Relaxed structures: P21/m HfSe3(001) on Fm-3m CaF2(110)

3 cells of HfSe3(001) on 3 of CaF2(110), with [1-10] along [1-1-2]; the film is strained by +3.1% and +0.9% in the plane and −0.7% along its normal. The learned potential PET-MAD placed the film on the substrate, for up to three pairs of terminations. DFT then relaxed up to 6 Å on each side of the interface, with the rest of the substrate held and the rest of the film rigid, and the same atoms of each slab alone.

The interface (30 Ca, 60 F, 18 Hf and 54 Se atoms), relaxed in r2SCAN+rVV10:
162
Lattice="3.8374 5.4269 0 -7.6747 5.4269 0 0 0 60.48" pbc="T T F"
F 0.003 1.426 7.714
F -3.834 4 7.722
F 0.003 4 7.722
F -3.835 6.853 7.714
F 0.003 6.853 7.714
F -3.834 9.427 7.722
Ca -1.916 2.713 7.901
Ca -5.753 8.14 7.901
Ca -1.916 8.14 7.901
Ca -7.673 5.427 9.573
Ca -3.836 5.427 9.573
Ca 0.001 5.427 9.573
F -5.754 4.078 9.678
F -1.916 4.078 9.678
F 1.921 4.078 9.678
F -5.754 6.775 9.676
F -1.917 6.775 9.676
F 1.921 6.775 9.676
F 0.001 1.355 11.559
Ca -1.918 2.713 11.595
Ca 1.919 2.713 11.595
F -3.836 4.071 11.56
F 0.001 4.071 11.56
F -3.836 6.782 11.559
F 0.001 6.782 11.559
Ca -1.918 8.14 11.595
F -3.836 9.498 11.56
Ca 0 0 13.489
F -1.919 1.357 13.489
F -5.756 4.07 13.489
F -1.919 4.07 13.489
F 1.919 4.07 13.489
Ca -3.837 5.427 13.489
Ca 0 5.427 13.489
F -5.756 6.784 13.489
F -1.919 6.784 13.489
F 0 1.357 15.408
Ca -1.919 2.713 15.408
Ca 1.919 2.713 15.408
F -3.837 4.07 15.408
F 0 4.07 15.408
F -3.837 6.784 15.408
F 0 6.784 15.408
Ca -1.919 8.14 15.408
F -3.837 9.497 15.408
Ca 0 0 17.327
F -1.919 1.357 17.327
F -5.756 4.07 17.327
F -1.919 4.07 17.327
F 1.919 4.07 17.327
Ca -3.837 5.427 17.327
Ca 0 5.427 17.327
F -5.756 6.784 17.327
F -1.919 6.784 17.327
F 0 1.357 19.245
Ca -1.919 2.713 19.245
Ca 1.919 2.713 19.245
F -3.837 4.07 19.245
F 0 4.07 19.245
F -3.837 6.784 19.245
F 0 6.784 19.245
Ca -1.919 8.14 19.245
F -3.837 9.497 19.245
Ca -0.003 0.003 21.134
Ca -3.837 5.428 21.139
Ca 0.001 5.427 21.136
F -1.915 1.361 21.17
F -5.752 4.072 21.165
F -1.918 4.07 21.167
F 1.913 4.069 21.17
F -5.759 6.785 21.165
F -1.921 6.785 21.168
F 0.012 6.796 23.046
F -3.842 9.489 23.04
F 0.003 1.365 23.056
Ca 1.914 2.712 23.15
F -3.821 4.069 23.061
F -0.013 4.068 23.058
F -3.857 6.79 23.056
Ca -1.919 8.142 23.127
Ca -1.916 2.72 23.158
Ca 0.001 5.44 24.838
Ca -3.84 10.844 24.831
Ca -3.841 5.431 24.853
F -1.922 6.725 24.941
F -5.756 4.127 24.96
F 1.913 4.138 24.975
F -5.767 6.726 25.035
F 1.924 6.723 25.003
F -1.911 4.132 25.052
Se -0.347 6.794 27.924
Se -3.834 9.693 27.926
Se -1.304 2.443 27.997
Se 0.933 3.183 27.952
Se -5.436 5.007 28.044
Se -2.583 6.058 28.02
Hf 0.455 1.027 29.562
Hf -0.804 4.61 29.556
Hf -2.091 8.243 29.568
Se -3.371 3.715 30.538
Se 1.744 5.529 30.531
Se -4.653 7.348 30.536
Se -0.172 2.82 31.509
Se -1.447 6.433 31.495
Se -2.74 10.053 31.496
Hf 2.384 3.721 32.469
Hf -4.011 5.53 32.469
Hf 1.105 7.339 32.469
Se -4.448 3.26 34.078
Se -2.29 4.191 34.061
Se 0.669 5.069 34.078
Se 2.826 6 34.061
Se -5.727 6.878 34.078
Se -3.569 7.809 34.061
Se -2.431 1.924 37.329
Se -0.283 2.879 37.292
Se -3.71 5.542 37.329
Se -1.562 6.497 37.292
Se -4.989 9.16 37.329
Se -2.841 10.115 37.292
Hf -0.704 0.595 38.915
Hf -1.983 4.213 38.915
Hf -3.262 7.831 38.915
Se -4.543 3.308 39.882
Se 0.573 5.117 39.882
Se -5.822 6.926 39.882
Se -1.343 2.405 40.847
Se -2.622 6.023 40.847
Se -3.901 9.64 40.847
Hf 1.213 3.307 41.817
Hf -5.183 5.116 41.817
Hf -0.066 6.925 41.817
Se -3.462 3.777 43.409
Se -0.503 4.654 43.426
Se 1.655 5.586 43.409
Se -6.898 6.463 43.426
Se -4.741 7.395 43.409
Se -1.782 8.272 43.426
Se -1.455 2.465 46.641
Se -2.734 6.083 46.641
Se -4.013 9.701 46.641
Se 1.514 3.319 46.678
Se -4.882 5.128 46.678
Se 0.235 6.937 46.678
Hf -3.155 3.799 48.263
Hf 1.962 5.608 48.263
Hf -4.434 7.417 48.263
Se 0.678 1.085 49.236
Se -0.601 4.703 49.236
Se -1.88 8.321 49.236
Se -2.517 1.99 50.196
Se 2.6 3.799 50.196
Se -3.796 5.608 50.196
Hf 0.031 2.894 51.177
Hf -6.364 4.703 51.177
Hf -1.248 6.512 51.177
Se -0.434 0.699 52.765
Se -4.609 3.281 52.753
Se -1.714 4.317 52.765
Se 0.507 5.09 52.753
Se -5.888 6.899 52.753
Se -2.993 7.935 52.765

The strained slab of P21/m HfSe3(001) alone (18 Hf and 54 Se atoms), relaxed in r2SCAN+rVV10:
72
Lattice="3.8374 5.4269 0 -7.6747 5.4269 0 0 0 38.4" pbc="T T F"
Se -1.286 2.432 6.806
Se 0.938 3.208 6.814
Se -5.457 5.017 6.815
Se -2.565 6.05 6.806
Se -0.341 6.826 6.814
Se -3.844 9.668 6.806
Hf 0.463 1.011 8.396
Hf -0.816 4.629 8.396
Hf -2.095 8.246 8.396
Se -3.373 3.724 9.372
Se 1.743 5.533 9.372
Se -4.653 7.342 9.371
Se -0.175 2.82 10.333
Se -1.454 6.438 10.333
Se -2.733 10.056 10.333
Hf 2.384 3.724 11.306
Hf -4.012 5.533 11.306
Hf 1.105 7.342 11.306
Se -4.448 3.263 12.915
Se -2.29 4.194 12.898
Se 0.669 5.071 12.915
Se 2.826 6.003 12.898
Se -5.727 6.88 12.915
Se -3.569 7.812 12.898
Se -0.283 2.882 16.129
Se -1.562 6.5 16.129
Se -2.841 10.118 16.129
Se -2.431 1.927 16.166
Se -3.711 5.545 16.166
Se -4.99 9.163 16.166
Hf -0.704 0.598 17.752
Hf -1.983 4.216 17.752
Hf -3.262 7.834 17.752
Se -4.543 3.311 18.719
Se 0.573 5.12 18.719
Se -5.822 6.929 18.719
Se -1.343 2.408 19.684
Se -2.622 6.025 19.684
Se -3.901 9.643 19.684
Hf 1.213 3.31 20.654
Hf -5.183 5.119 20.654
Hf -0.067 6.928 20.654
Se -3.462 3.78 22.246
Se 1.655 5.589 22.246
Se -4.741 7.398 22.246
Se -0.503 4.657 22.263
Se -6.898 6.466 22.263
Se -1.782 8.275 22.263
Se -1.455 2.468 25.477
Se 1.514 3.322 25.515
Se -4.882 5.131 25.515
Se -2.734 6.086 25.477
Se 0.235 6.94 25.515
Se -4.013 9.704 25.477
Hf -3.155 3.802 27.1
Hf 1.962 5.611 27.1
Hf -4.434 7.42 27.1
Se 0.678 1.088 28.073
Se -0.601 4.706 28.073
Se -1.88 8.324 28.073
Se -2.517 1.993 29.032
Se 2.6 3.802 29.032
Se -3.796 5.611 29.032
Hf 0.031 2.897 30.014
Hf -6.364 4.706 30.014
Hf -1.248 6.515 30.014
Se -0.435 0.702 31.602
Se -4.609 3.284 31.59
Se -1.714 4.32 31.602
Se 0.507 5.093 31.59
Se -5.888 6.902 31.59
Se -2.993 7.938 31.602
